Relaxed point defects in CuGa3TeS4 (P1)

Each is one defect in a periodic cell, named by the atoms that it adds and removes. Nearby atoms may have rearranged, and its site needn't be the most stable one. Unless it was free, the lattice is the bulk crystal's, which may come from another functional.

One interstitial Ga atom (Cu6Ga19S24Te6, charge +1), loosely relaxed in r2SCAN:
55
Lattice="2.3291 -3.683 -9.2459 -7.9196 4.6479 -4.6206 1.7246 12.972 -0.0124" pbc="T T T"
Te -3.917 9.226 -13.537
Ga -5.725 4.428 -11.806
S -4.707 6.436 -11.777
Ga -4.893 10.898 -11.777
S -3.836 12.89 -11.823
Ga -1.689 12.559 -11.165
Ga -2.563 6.069 -11.118
S -2.243 1.485 -10.874
S -1.353 7.965 -10.881
Cu -0.077 1.094 -10.204
Cu -4.892 14.113 -10.196
Cu 0.759 7.678 -10.061
S -5.692 3.212 -9.893
S -4.84 9.694 -9.866
S 1.803 9.711 -9.936
S 0.932 3.143 -9.84
Te -2.604 4.601 -8.971
Te -1.748 11.118 -8.976
Ga 0.781 10.96 -8.366
Ga -6.727 4.377 -8.266
Ga -0.115 4.36 -8.243
Ga -5.863 10.881 -8.241
S -0.005 0.113 -8.085
S 0.824 6.524 -8.054
S -5.811 6.55 -8.08
S -4.968 13.095 -8.119
Ga -2.756 12.862 -7.307
S -3.405 1.841 -7.169
Ga -3.619 6.226 -7.188
S -2.579 8.234 -7.205
Ga -0.418 7.831 -6.562
Ga -1.259 1.414 -6.544
S 0.921 9.719 -6.459
Ga -6.064 14.361 -6.436
S -5.874 9.785 -6.251
S -4.985 16.317 -6.257
S -0.095 3.314 -6.232
Cu -4.544 3.009 -5.541
Cu 2.079 2.97 -5.536
Cu -3.714 9.371 -5.546
S -2.985 11.692 -5.377
S -3.54 5.067 -5.249
Ga -1.129 10.034 -4.788
Te 0.395 12.905 -4.386
Te -7.088 6.454 -4.343
Te -0.441 6.455 -4.322
Ga -4.592 6.247 -3.629
Ga -3.779 12.824 -3.56
S -2.783 14.931 -3.472
S -3.645 8.414 -3.407
Ga -2.323 1.607 -2.588
S -1.275 3.594 -2.576
Ga -1.446 8.041 -2.48
S -0.366 10.06 -2.264
Ga 0.875 3.229 -1.913

One interstitial Ga atom (Cu6Ga19S24Te6, charge +2, atomic moments summing to 0.7 μB), relaxed in r2SCAN:
55
Lattice="2.3291 -3.683 -9.2459 -7.9196 4.6479 -4.6206 1.7246 12.972 -0.0124" pbc="T T T"
Te -4.789 2.757 -13.56
Ga -5.748 4.434 -11.766
S -4.716 6.439 -11.802
Ga -4.851 10.942 -11.805
S -3.849 12.953 -11.78
Ga -2.568 6.131 -11.123
Ga -1.707 12.584 -11.121
S -1.384 8.02 -10.856
S -2.233 1.516 -10.847
Cu -5.758 7.636 -10.156
Cu 0.782 7.63 -10.192
Cu -0.103 1.22 -10.088
S -5.705 3.223 -9.863
S 0.931 3.256 -9.877
S -4.832 9.712 -9.897
S 1.796 9.695 -9.858
Te -2.631 4.627 -8.966
Te -1.747 11.131 -8.962
Ga -0.115 4.519 -8.33
Ga 0.744 10.897 -8.252
Ga -6.734 4.4 -8.234
Ga -5.766 10.885 -8.23
S -0.024 0.091 -8.055
S -5.813 6.607 -8.079
S 0.858 6.622 -8.087
S -4.941 13.079 -8.063
Ga -3.601 6.365 -7.276
S -3.425 1.815 -7.152
S -2.574 8.342 -7.155
Ga -2.741 12.773 -7.169
Ga -0.404 7.968 -6.623
Ga -1.295 1.35 -6.54
S 0.01 3.272 -6.366
Ga -6.911 7.906 -6.448
S 0.772 9.836 -6.243
S -5.861 9.869 -6.213
S -5.006 16.313 -6.244
Cu -4.569 2.939 -5.523
Cu -3.69 9.528 -5.525
Cu 2.94 9.473 -5.532
S -3.773 5.163 -5.305
S -2.678 11.582 -5.248
Ga -1.608 4.168 -4.703
Te -0.369 6.624 -4.339
Te -6.232 12.955 -4.334
Te 0.413 12.96 -4.335
Ga -3.733 12.752 -3.629
Ga -4.653 6.366 -3.525
S -3.666 8.481 -3.435
S -2.792 14.936 -3.426
S -0.409 10.132 -2.565
Ga -2.366 1.559 -2.517
Ga -1.515 8.186 -2.501
S -1.256 3.592 -2.338
Ga 1.738 9.755 -1.881

S in place of one Cu atom (Cu5Ga18S25Te6, charge +1), loosely relaxed in r2SCAN:
54
Lattice="2.3291 -3.683 -9.2459 -7.9196 4.6479 -4.6206 1.7246 12.972 -0.0124" pbc="T T T"
Ga -5.695 4.43 -11.77
S -4.622 6.432 -11.754
S -3.84 12.882 -11.782
Ga -4.873 10.872 -11.741
Ga -2.488 5.971 -11.113
Ga -1.69 12.581 -11.136
S -1.49 8.173 -10.986
S -2.239 1.507 -10.86
S 0.649 8.074 -10.834
Cu -4.924 14.102 -10.166
Cu -0.085 1.138 -10.119
Cu -5.792 7.6 -10.144
S 1.633 9.791 -9.986
S -5.684 3.222 -9.862
S 0.939 3.18 -9.828
S -4.74 9.639 -9.847
Te -1.726 11.111 -8.965
Te -2.548 4.629 -8.916
Ga -5.829 10.841 -8.262
Ga -6.722 4.414 -8.246
Ga -0.045 4.409 -8.185
Ga 0.707 10.945 -8.131
S -4.88 13.017 -8.1
S 0.011 0.079 -8.047
S -5.775 6.574 -8.048
S 0.891 6.506 -7.941
S -3.411 1.792 -7.172
Ga -3.579 6.296 -7.157
Ga -2.715 12.76 -7.195
S -2.503 8.273 -7.143
Ga -1.258 1.408 -6.523
Ga -0.363 7.841 -6.463
S -5.05 16.269 -6.284
S -0.039 3.266 -6.226
S -5.822 9.8 -6.24
S 0.817 9.769 -6.234
Cu -4.588 3.006 -5.601
Cu -3.651 9.461 -5.543
S -3.573 5.063 -5.26
S -2.676 11.561 -5.272
Te -0.421 6.285 -4.374
Te 0.417 12.937 -4.357
Te -6.291 12.966 -4.402
Te -7.118 6.44 -4.335
Ga -3.789 12.88 -3.841
Ga -4.598 6.234 -3.625
S -2.801 14.984 -3.505
S -3.6 8.394 -3.443
S -0.286 9.818 -2.963
Ga -2.31 1.729 -2.715
Ga -1.396 7.919 -2.566
S -1.246 3.668 -2.487
Ga 1.751 9.687 -2.002
Ga 0.923 3.253 -1.879

S in place of one Ga atom (Cu6Ga17S25Te6, charge +1), loosely relaxed in r2SCAN:
54
Lattice="2.3291 -3.683 -9.2459 -7.9196 4.6479 -4.6206 1.7246 12.972 -0.0124" pbc="T T T"
Ga -5.683 4.407 -11.837
S -4.675 6.425 -11.762
Ga -4.902 10.843 -11.792
S -3.857 12.851 -11.774
S -2.175 1.368 -11.158
Ga -1.723 12.392 -11.215
Ga -2.473 6.214 -11.088
S -1.316 8.159 -10.804
Cu -0.047 1.184 -10.22
Cu -4.97 14.09 -10.173
Cu 0.867 7.729 -10.134
S -5.68 3.185 -9.927
S 0.88 3.289 -9.924
S -4.863 9.683 -9.851
S 1.891 9.824 -9.873
Te -2.586 4.657 -8.964
Te -1.729 11.093 -8.97
Ga -6.708 4.378 -8.301
Ga -0.096 4.441 -8.244
Ga -5.933 10.865 -8.24
Ga 0.767 10.979 -8.244
S 0.006 0.153 -8.112
S -5.78 6.551 -8.053
S 0.848 6.608 -8.052
S -4.95 13.036 -8.083
S -3.363 1.772 -7.285
Ga -3.581 6.277 -7.192
Ga -2.748 12.778 -7.216
S -2.577 8.278 -7.096
Ga -1.226 1.448 -6.534
Ga -0.392 7.935 -6.499
S 0.801 9.842 -6.285
S -4.976 16.268 -6.308
S -0.089 3.367 -6.241
S -5.876 9.783 -6.233
Cu -4.566 2.817 -5.661
Cu 2.082 2.954 -5.543
Cu -3.692 9.556 -5.527
S -3.617 4.834 -5.271
S -2.649 11.582 -5.312
Te -7.293 6.241 -4.422
Te 0.427 12.932 -4.395
Te -0.513 6.556 -4.306
Te -6.211 12.897 -4.344
S -4.522 5.954 -3.777
Ga -3.695 12.699 -3.652
S -2.755 14.863 -3.515
S -3.615 8.759 -3.385
Ga -2.266 1.647 -2.626
S -1.246 3.647 -2.587
Ga -1.541 8.274 -2.562
S -0.358 10.194 -2.492
Ga 0.886 3.224 -1.892
Ga 1.76 9.707 -1.891

Te in place of one Cu atom (Cu5Ga18S24Te7, charge +3), loosely relaxed in r2SCAN:
54
Lattice="2.3291 -3.683 -9.2459 -7.9196 4.6479 -4.6206 1.7246 12.972 -0.0124" pbc="T T T"
S -4.742 6.438 -11.808
S -3.785 12.906 -11.793
Ga -4.742 10.882 -11.696
Ga -2.632 5.933 -11.198
S -1.595 8.07 -11.109
Ga -1.629 12.593 -11.142
S -2.224 1.542 -10.868
Te 0.687 7.523 -10.356
Cu -5.827 7.621 -10.153
Cu -4.906 14.111 -10.192
Cu -0.061 1.19 -10.149
S -5.664 3.223 -9.875
S 1.971 9.764 -9.898
S 0.956 3.249 -9.825
S -4.76 9.638 -9.818
Te -2.587 4.653 -8.951
Te -1.691 11.061 -9.029
Ga -6.693 4.427 -8.268
Ga -0.127 4.371 -8.173
Ga -5.832 10.866 -8.236
Ga 0.752 10.946 -8.199
S -0.018 0.102 -8.088
S -5.784 6.596 -8.065
S -4.885 13.039 -8.119
S 0.894 6.473 -7.708
Ga -2.674 12.737 -7.253
Ga 2.146 -0.217 -7.155
S -3.419 1.784 -7.212
Ga -3.597 6.31 -7.174
S -2.536 8.307 -7.176
Ga -1.285 1.4 -6.542
Ga -0.449 7.982 -6.375
S -5.011 16.312 -6.272
S -0.092 3.272 -6.21
S -5.864 9.835 -6.221
S 0.839 9.824 -6.245
Cu -4.547 2.996 -5.606
Cu -3.693 9.491 -5.58
S -3.55 5.058 -5.289
S -2.657 11.55 -5.323
Te -6.279 12.95 -4.403
Te 0.438 12.918 -4.374
Te -0.445 6.386 -4.331
Te -7.144 6.476 -4.346
Ga -3.738 12.907 -3.922
Ga -4.605 6.189 -3.661
S -3.675 8.398 -3.499
S -2.741 14.968 -3.495
S -0.347 9.922 -2.909
Ga -2.248 1.68 -2.716
Ga -1.536 7.93 -2.574
S -1.258 3.664 -2.504
Ga 1.865 9.714 -1.967
Ga 0.913 3.271 -1.903

Te in place of one Cu atom (Cu5Ga18S24Te7, charge +1), loosely relaxed in r2SCAN:
54
Lattice="2.3291 -3.683 -9.2459 -7.9196 4.6479 -4.6206 1.7246 12.972 -0.0124" pbc="T T T"
Ga -5.754 4.397 -11.786
S -4.737 6.401 -11.789
S -3.823 12.875 -11.783
Ga -4.855 10.865 -11.714
Ga -2.62 5.955 -11.138
Ga -1.671 12.58 -11.133
S -1.798 8.115 -10.98
S -2.225 1.51 -10.859
Te 0.722 7.902 -10.932
Cu -4.923 14.088 -10.173
Cu -0.069 1.149 -10.133
Cu -5.82 7.608 -10.15
S -5.688 3.209 -9.871
S 1.895 9.918 -9.913
S 0.936 3.203 -9.815
S -4.74 9.626 -9.825
Te -1.702 11.097 -8.974
Te -2.575 4.618 -8.922
Ga -6.704 4.427 -8.263
Ga -5.834 10.836 -8.255
Ga -0.071 4.425 -8.178
Ga 0.744 10.948 -8.185
S -0.015 0.1 -8.058
S -4.864 13.006 -8.104
S -5.771 6.586 -8.047
S 0.893 6.492 -7.851
S -3.425 1.779 -7.161
Ga -3.574 6.29 -7.163
Ga -2.694 12.735 -7.187
S -2.507 8.276 -7.139
Ga -1.263 1.428 -6.536
Ga -0.366 7.886 -6.449
S 0.83 9.8 -6.261
S -5.028 16.29 -6.289
S -0.072 3.295 -6.22
S -5.823 9.812 -6.229
Cu -4.576 3 -5.564
Cu -3.656 9.458 -5.539
S -3.558 5.062 -5.258
S -2.689 11.551 -5.258
Te -1.283 0.009 -4.354
Te -0.431 6.317 -4.371
Te -6.31 12.983 -4.423
Te -7.074 6.443 -4.331
Ga -3.814 12.841 -3.798
Ga -4.579 6.24 -3.625
S -2.788 14.952 -3.471
S -3.621 8.416 -3.432
S -0.215 9.771 -3.048
Ga -2.273 1.76 -2.681
Ga -1.435 7.908 -2.558
S -1.22 3.717 -2.516
Ga 1.824 9.689 -1.995
Ga 0.925 3.264 -1.872

Te in place of one Ga atom (Cu6Ga17S24Te7, charge +1), relaxed in r2SCAN:
54
Lattice="2.3291 -3.683 -9.2459 -7.9196 4.6479 -4.6206 1.7246 12.972 -0.0124" pbc="T T T"
Ga -5.697 4.421 -11.775
S -4.684 6.439 -11.786
S -3.864 12.848 -11.784
Ga -2.499 6.272 -11.092
Ga -1.761 12.319 -11.145
S -1.319 8.185 -10.828
S -2.313 1.24 -10.712
Cu -0.082 1.127 -10.154
Cu 0.847 7.736 -10.134
S 0.855 3.263 -9.953
S -5.691 3.171 -9.894
S -4.879 9.693 -9.877
S 1.908 9.801 -9.859
Te -2.584 4.633 -9.062
Te -1.751 10.985 -8.927
Ga -6.734 4.373 -8.287
Ga -0.106 4.426 -8.27
Ga -5.919 10.886 -8.261
Ga 0.766 10.943 -8.249
S 0.028 0.113 -8.055
S -5.808 6.55 -8.098
S 0.83 6.593 -8.082
S -4.951 13.047 -8.093
S -3.361 1.763 -7.299
Ga -3.607 6.22 -7.279
Ga -2.731 12.765 -7.26
Ga 3.002 6.209 -7.196
S -2.593 8.221 -7.159
Ga -1.234 1.442 -6.526
Ga -0.41 7.911 -6.535
S -0.097 3.368 -6.262
S -5.889 9.797 -6.26
S 0.779 9.812 -6.281
S -4.992 16.283 -6.287
Cu -4.585 2.787 -5.679
Cu 2.066 2.964 -5.568
Cu 2.936 9.434 -5.563
Cu -3.694 9.548 -5.643
S -3.566 4.797 -5.47
S -2.668 11.597 -5.339
Te -7.122 6.333 -4.368
Te -6.218 12.905 -4.354
Te 0.412 12.944 -4.383
Te -0.505 6.552 -4.316
Ga -3.697 12.734 -3.677
Te -4.292 6.21 -3.568
S -2.761 14.893 -3.505
S -3.537 8.925 -3.445
Ga -2.282 1.63 -2.589
Ga -1.465 8.282 -2.561
S -1.265 3.637 -2.542
S -0.341 10.213 -2.489
Ga 0.892 3.232 -1.935
Ga 1.776 9.718 -1.89

Cu in place of one S atom (Cu7Ga18S23Te6, charge +1), loosely relaxed in r2SCAN:
54
Lattice="2.3291 -3.683 -9.2459 -7.9196 4.6479 -4.6206 1.7246 12.972 -0.0124" pbc="T T T"
S -4.796 6.407 -11.772
S -3.863 12.965 -11.795
Ga -2.579 6.06 -11.18
Ga -1.715 12.56 -11.139
S -2.22 1.501 -10.902
S -1.466 8.005 -10.9
Cu -0.242 0.633 -10.301
Cu 0.727 7.674 -10.159
S -5.716 3.213 -9.925
S 1.757 9.724 -9.936
S -4.947 9.769 -9.888
Te -2.614 4.628 -9.037
Te -1.807 11.087 -8.987
Ga 0.016 4.475 -8.762
Ga -6.753 4.452 -8.342
Ga 0.697 10.857 -8.288
S -5.784 6.603 -8.166
S -0.056 0.056 -8.127
S -4.975 13.105 -8.078
S 0.762 6.67 -8.049
Ga 2.122 -0.299 -7.245
S -3.462 1.815 -7.216
Ga -3.566 6.267 -7.224
Ga -2.761 12.781 -7.207
Ga 2.902 6.384 -7.137
S -2.589 8.291 -7.137
S -0.032 3.411 -6.678
Ga -1.272 1.515 -6.644
Ga -0.474 7.913 -6.392
S -5.834 9.726 -6.324
S 0.734 9.822 -6.265
S -5.009 16.369 -6.347
Cu -4.574 3.001 -5.588
Cu 1.95 3.075 -5.598
Cu 2.896 9.479 -5.561
Cu -3.638 9.463 -5.466
S -3.562 5.065 -5.308
S -2.76 11.571 -5.285
Cu -6.691 10.705 -4.586
Te -1.322 0.028 -4.474
Te -7.081 6.417 -4.374
Te -6.262 13.16 -4.377
Te -0.566 6.569 -4.091
Ga -4.556 6.279 -3.674
Ga 1.949 6.335 -3.654
Ga -3.741 12.755 -3.646
S -2.828 14.928 -3.489
S -3.637 8.431 -3.395
S -1.245 3.574 -2.669
Ga -2.349 1.584 -2.627
S -0.494 10.175 -2.549
Ga 0.872 3.149 -1.953
Ga -1.526 8.184 -2.041
Ga 1.675 9.87 -2.019

Cu in place of one S atom (Cu7Ga18S23Te6, charge -1), loosely relaxed in r2SCAN:
54
Lattice="2.3291 -3.683 -9.2459 -7.9196 4.6479 -4.6206 1.7246 12.972 -0.0124" pbc="T T T"
Ga -4.85 10.858 -11.875
Ga -5.705 4.463 -11.807
S -3.841 12.883 -11.815
S -4.65 6.418 -11.735
Ga -1.63 12.527 -11.299
S -2.258 1.495 -10.888
Ga -2.446 6.4 -10.806
Cu -1.369 8.479 -10.465
Cu -0.089 1.157 -10.18
Cu 1.076 7.59 -10.09
S 1.782 9.715 -9.995
S -5.75 3.21 -9.916
S 0.945 3.206 -9.877
S -4.881 9.679 -9.929
Te -1.709 10.911 -9.191
Te -2.674 4.483 -8.893
Ga -6.762 4.425 -8.303
Ga -0.166 4.361 -8.271
Ga -5.882 10.875 -8.287
Ga 0.765 10.878 -8.332
S -0.028 0.063 -8.108
S 0.814 6.542 -8.079
S -5.799 6.574 -8.084
S -4.95 13.035 -8.123
S -3.428 1.64 -7.317
Ga -3.583 6.228 -7.197
S -2.57 8.253 -7.166
Ga -2.759 12.6 -7.227
Ga -1.289 1.376 -6.585
Ga -0.412 7.889 -6.541
S -0.11 3.272 -6.275
S -5.82 9.793 -6.291
S 0.786 9.788 -6.34
S -5.005 16.292 -6.336
Cu -4.518 2.991 -5.785
Cu 2.065 2.941 -5.58
Cu 2.948 9.438 -5.587
Cu -3.657 9.431 -5.491
S -3.583 5.09 -5.267
S -2.71 11.517 -5.294
Te -0.46 6.444 -4.366
Te 0.378 12.942 -4.397
Te -7.077 6.465 -4.35
Te -6.099 12.942 -4.35
S -2.682 15.104 -3.663
Ga -4.564 6.321 -3.621
S -3.661 8.473 -3.361
Ga -3.473 12.772 -3.441
Ga -2.331 1.689 -2.659
Ga -1.501 8.071 -2.567
S -0.422 10.071 -2.567
S -1.238 3.646 -2.528
Ga 0.913 3.25 -1.903
Ga 1.759 9.703 -1.9

Cu in place of one S atom (Cu7Ga18S23Te6, charge -3), loosely relaxed in r2SCAN:
54
Lattice="2.3291 -3.683 -9.2459 -7.9196 4.6479 -4.6206 1.7246 12.972 -0.0124" pbc="T T T"
Ga -2.305 6.121 -12.204
Ga -5.646 4.384 -11.853
S -4.714 6.375 -11.732
S -3.83 12.857 -11.748
Ga -1.664 12.486 -11.102
S -1.402 7.964 -10.956
S -2.258 1.396 -10.837
Cu 0.733 7.598 -10.164
Cu -4.971 14.105 -10.167
Cu -0.077 1.168 -10.112
S -4.778 9.637 -9.954
S -5.687 3.197 -9.899
S 1.72 9.682 -9.9
S 0.959 3.232 -9.794
Te -2.503 4.973 -9.144
Te -1.753 10.967 -8.941
Ga -5.89 10.852 -8.409
Ga -6.662 4.412 -8.266
Ga 0.762 10.899 -8.255
Ga -0.2 4.356 -8.233
S -4.907 13.039 -8.092
S -0.003 0.056 -8.043
S -5.756 6.567 -8.037
S 0.786 6.589 -8.016
S -3.321 1.759 -7.34
Ga -2.708 12.791 -7.286
Ga 2.987 6.238 -7.224
Ga -3.515 6.159 -7.085
Ga -1.223 1.402 -6.523
Ga -0.422 7.899 -6.362
S -2.747 8.243 -6.408
S -6.06 9.863 -6.385
S 0.786 9.824 -6.256
S -4.904 16.287 -6.282
S -0.103 3.316 -6.197
Cu -4.49 2.828 -5.698
Cu 2.074 2.927 -5.545
Cu -4.129 10.081 -5.384
S -3.507 4.804 -5.321
S -2.642 11.725 -5.304
Te -6.165 12.942 -4.364
Te -7.094 6.347 -4.346
Te 0.449 12.937 -4.338
Te -0.43 6.522 -4.222
Cu -3.341 8.233 -4.125
Ga -4.361 6.259 -3.626
Ga -3.658 12.839 -3.591
S -2.733 14.957 -3.489
Ga -2.289 1.624 -2.537
S -1.269 3.614 -2.496
S -0.303 10.151 -2.461
Ga -1.794 8.317 -2.418
Ga 1.794 9.76 -1.907
Ga 0.885 3.171 -1.845

Cu in place of one S atom (Cu7Ga18S23Te6, charge -2, atomic moments summing to 0.5 μB), loosely relaxed in r2SCAN:
54
Lattice="2.3291 -3.683 -9.2459 -7.9196 4.6479 -4.6206 1.7246 12.972 -0.0124" pbc="T T T"
S -4.702 6.397 -11.757
Ga -4.849 10.834 -11.841
S -3.824 12.862 -11.793
Ga -1.61 12.507 -11.282
S -2.255 1.494 -10.887
Ga -2.48 6.48 -10.832
Cu -1.313 8.457 -10.408
Cu -0.082 1.16 -10.194
Cu 0.998 7.643 -10.109
S 1.92 9.735 -9.986
S -5.749 3.191 -9.928
S 0.933 3.223 -9.893
S -4.889 9.657 -9.887
Te -1.712 10.813 -9.237
Te -2.674 4.522 -8.903
Ga 0.757 10.845 -8.387
Ga -6.755 4.41 -8.316
Ga -0.162 4.388 -8.283
Ga -5.889 10.885 -8.271
S -0.052 0.044 -8.134
S 0.858 6.543 -8.085
S -5.802 6.565 -8.079
S -4.933 13.027 -8.116
S -3.423 1.636 -7.308
Ga -2.731 12.562 -7.255
Ga 2.167 -0.193 -7.199
Ga -3.585 6.228 -7.182
S -2.582 8.252 -7.126
Ga -1.279 1.374 -6.608
Ga -0.398 7.881 -6.584
S 0.788 9.783 -6.371
S -4.989 16.278 -6.356
S -0.118 3.281 -6.288
S -5.833 9.797 -6.271
Cu -4.51 2.974 -5.762
Cu 2.053 2.933 -5.579
Cu 2.938 9.422 -5.589
Cu -3.663 9.449 -5.466
S -3.586 5.088 -5.253
S -2.708 11.527 -5.283
Te -0.463 6.491 -4.357
Te -6.11 12.969 -4.371
Te 0.388 12.953 -4.406
Te -7.065 6.458 -4.333
Ga -4.558 6.344 -3.611
S -2.669 15.075 -3.643
Ga -3.515 12.724 -3.395
S -3.666 8.491 -3.344
Ga -2.311 1.683 -2.642
Ga -1.509 8.13 -2.559
S -0.45 10.129 -2.569
S -1.223 3.653 -2.543
Ga 0.916 3.244 -1.889
Ga 1.721 9.711 -1.928

Cu in place of one Te atom (Cu7Ga18S24Te5, charge +1), loosely relaxed in r2SCAN:
54
Lattice="2.3291 -3.683 -9.2459 -7.9196 4.6479 -4.6206 1.7246 12.972 -0.0124" pbc="T T T"
Cu -5.21 2.369 -13.674
Ga -5.658 4.306 -11.926
Ga -4.869 10.981 -11.857
S -3.769 13.006 -11.871
S -4.696 6.365 -11.789
Ga -1.635 12.571 -11.154
Ga -2.509 6.104 -11.136
S -2.31 1.561 -10.945
S -1.275 7.999 -10.904
Cu -0.12 1.206 -10.204
Cu 0.938 7.698 -10.178
Cu -4.962 14.093 -10.181
S -5.643 3.161 -9.951
S 0.901 3.261 -9.905
S -4.848 9.738 -9.936
S 2.128 9.818 -9.808
Te -1.695 11.075 -9.018
Te -2.587 4.664 -8.946
Ga -6.693 4.397 -8.35
Ga -0.09 4.463 -8.261
Ga 0.81 10.926 -8.26
Ga -5.931 10.823 -8.249
S 0.021 0.113 -8.106
S -5.815 6.573 -8.066
S 0.857 6.641 -8.088
S -4.934 13.017 -8.088
S -3.413 1.767 -7.174
Ga -3.608 6.3 -7.185
S -2.567 8.299 -7.159
Ga -2.718 12.719 -7.207
Ga -1.24 1.435 -6.545
Ga -0.41 7.933 -6.518
S -0.08 3.347 -6.27
S 0.8 9.827 -6.274
S -4.981 16.315 -6.321
S -5.889 9.744 -6.219
Cu -4.525 3.007 -5.596
Cu 2.09 2.961 -5.575
Cu -3.713 9.475 -5.537
S -2.677 11.531 -5.287
S -3.77 5.141 -5.236
Te -0.511 6.433 -4.378
Te 0.434 12.926 -4.393
Te -6.186 12.974 -4.345
Ga -5.012 6.31 -3.714
Ga -3.671 12.752 -3.663
S -3.776 8.41 -3.47
S -2.705 14.916 -3.452
Ga -2.223 1.623 -2.584
Ga -1.524 8.094 -2.608
S -0.427 10.102 -2.571
S -1.215 3.624 -2.448
Ga 1.737 9.722 -1.941
Ga 0.893 3.122 -1.737

Cu in place of one Te atom (Cu7Ga18S24Te5, charge -1), loosely relaxed in r2SCAN:
54
Lattice="2.3291 -3.683 -9.2459 -7.9196 4.6479 -4.6206 1.7246 12.972 -0.0124" pbc="T T T"
Cu -5.235 2.582 -13.74
Ga -5.451 4.023 -11.811
S -4.667 6.247 -11.82
Ga -4.861 10.933 -11.83
S -3.816 12.947 -11.821
Ga -2.513 6.101 -11.151
Ga -1.663 12.594 -11.146
S -2.314 1.561 -10.994
S -1.26 7.998 -10.902
Cu -5.793 7.572 -10.317
Cu -0.137 1.176 -10.227
Cu 0.967 7.736 -10.179
S 0.897 3.244 -9.937
S -4.848 9.696 -9.934
S 2.134 9.895 -9.812
S -5.682 3.107 -9.718
Te -1.681 11.111 -8.994
Te -2.572 4.673 -8.943
Ga -0.08 4.456 -8.295
Ga 0.839 10.994 -8.254
Ga -6.681 4.43 -8.218
S -5.757 6.573 -8.216
Ga -5.908 10.804 -8.247
S 0.061 0.127 -8.087
S 0.874 6.634 -8.102
S -4.931 13.002 -8.075
Ga -3.659 6.3 -7.195
S -2.57 8.292 -7.169
Ga -2.711 12.753 -7.193
S -3.398 1.787 -7.115
Ga -1.191 1.419 -6.565
Ga -0.405 7.945 -6.552
S -0.056 3.359 -6.306
S -5.91 9.715 -6.291
S 0.795 9.842 -6.287
S -5.041 16.3 -6.206
Cu -4.548 3.031 -5.553
Cu -3.746 9.497 -5.567
Cu 2.937 9.421 -5.539
S -2.682 11.541 -5.285
S -3.838 5.193 -5.222
Te -0.493 6.464 -4.408
Te -1.267 0.01 -4.342
Te -6.197 12.921 -4.343
Ga -5.207 6.372 -3.749
Ga -3.672 12.759 -3.654
S -3.78 8.419 -3.492
S -2.735 14.919 -3.432
Ga -2.21 1.729 -2.591
S -1.233 3.713 -2.557
Ga -1.548 8.088 -2.629
S -0.42 10.087 -2.565
Ga 1.744 9.703 -1.928
Ga 0.913 2.976 -1.742

Cu in place of one Te atom (Cu7Ga18S24Te5, charge -3), loosely relaxed in r2SCAN:
54
Lattice="2.3291 -3.683 -9.2459 -7.9196 4.6479 -4.6206 1.7246 12.972 -0.0124" pbc="T T T"
Ga -5.572 4.027 -11.983
S -4.637 6.278 -11.844
Ga -4.866 10.956 -11.799
S -3.841 12.975 -11.798
Ga -2.493 6.032 -11.255
Ga -1.691 12.588 -11.099
S -2.214 1.447 -10.927
S -1.32 7.98 -10.916
Cu -5.745 7.512 -10.273
Cu -0.076 1.13 -10.178
Cu 0.88 7.748 -10.204
Cu -4.973 14.143 -10.132
S 0.941 3.24 -9.945
S -4.864 9.708 -9.917
S 1.927 9.849 -9.875
S -5.721 3.21 -9.736
Te -2.548 4.639 -9.023
Te -1.735 11.088 -8.956
Ga -0.077 4.431 -8.314
Ga 0.808 11.019 -8.266
Ga -6.671 4.495 -8.199
Ga -5.869 10.862 -8.221
S -5.732 6.608 -8.134
S 0.868 6.627 -8.116
S -4.923 13.079 -8.056
S -0.074 0.178 -8.05
Ga -3.619 6.211 -7.208
S -2.556 8.236 -7.18
Ga -2.726 12.767 -7.189
S -3.472 1.812 -7.12
Ga -1.278 1.463 -6.553
Ga -0.396 7.928 -6.557
S -0.021 3.343 -6.325
S -5.881 9.76 -6.287
S 0.79 9.836 -6.308
S -5.096 16.425 -6.141
Cu -3.717 9.456 -5.561
Cu -4.625 3.057 -5.538
S -3.419 5.01 -5.324
S -2.693 11.541 -5.287
Cu -7.313 6.293 -4.44
Te -0.422 6.508 -4.376
Te -1.284 0.071 -4.319
Te -6.216 12.946 -4.327
Ga -5.104 5.896 -3.899
Ga -3.691 12.752 -3.653
S -3.664 8.376 -3.502
S -2.808 14.917 -3.439
S -1.335 3.76 -2.669
Ga -2.284 1.765 -2.575
Ga -1.527 8.134 -2.62
S -0.386 10.116 -2.537
Ga 1.775 9.783 -1.87
Ga 0.731 3.09 -1.605

Cu in place of one Te atom (Cu7Ga18S24Te5, charge -2, atomic moments summing to 0.7 μB), loosely relaxed in r2SCAN:
54
Lattice="2.3291 -3.683 -9.2459 -7.9196 4.6479 -4.6206 1.7246 12.972 -0.0124" pbc="T T T"
Cu -5.22 2.581 -13.737
Ga -5.521 4.017 -11.907
S -4.651 6.251 -11.839
Ga -4.861 10.939 -11.817
S -3.819 12.951 -11.805
Ga -2.503 6.067 -11.199
Ga -1.666 12.587 -11.117
S -2.273 1.509 -10.954
S -1.273 7.983 -10.908
Cu -5.771 7.544 -10.308
Cu -0.116 1.156 -10.211
Cu 0.94 7.736 -10.183
Cu -4.968 14.101 -10.146
S 0.921 3.238 -9.938
S -4.854 9.695 -9.929
S 2.076 9.891 -9.824
S -5.687 3.154 -9.732
Te -2.56 4.66 -8.976
Te -1.702 11.096 -8.973
Ga -0.078 4.44 -8.304
Ga 0.834 11.018 -8.252
Ga -6.677 4.453 -8.221
S -5.748 6.585 -8.187
Ga -5.895 10.821 -8.237
S -0.027 0.176 -8.072
S 0.876 6.626 -8.111
S -4.921 13.027 -8.068
Ga -3.643 6.263 -7.201
S -2.561 8.269 -7.17
Ga -2.713 12.757 -7.189
S -3.444 1.804 -7.118
Ga -1.249 1.442 -6.555
Ga -0.396 7.94 -6.558
S -0.043 3.349 -6.314
S -5.895 9.726 -6.29
S 0.803 9.839 -6.295
S -5.056 16.352 -6.184
Cu -3.73 9.48 -5.559
Cu -4.569 3.038 -5.537
S -3.67 5.132 -5.256
S -2.68 11.537 -5.285
Te -0.465 6.486 -4.397
Te -1.282 0.037 -4.332
Te -6.198 12.933 -4.336
Ga -5.192 6.209 -3.794
Ga -3.667 12.754 -3.65
S -3.717 8.397 -3.489
S -2.761 14.915 -3.43
Ga -2.234 1.748 -2.579
S -1.288 3.744 -2.625
Ga -1.536 8.111 -2.621
S -0.393 10.098 -2.548
Ga 1.771 9.736 -1.905
Ga 0.825 3.016 -1.695
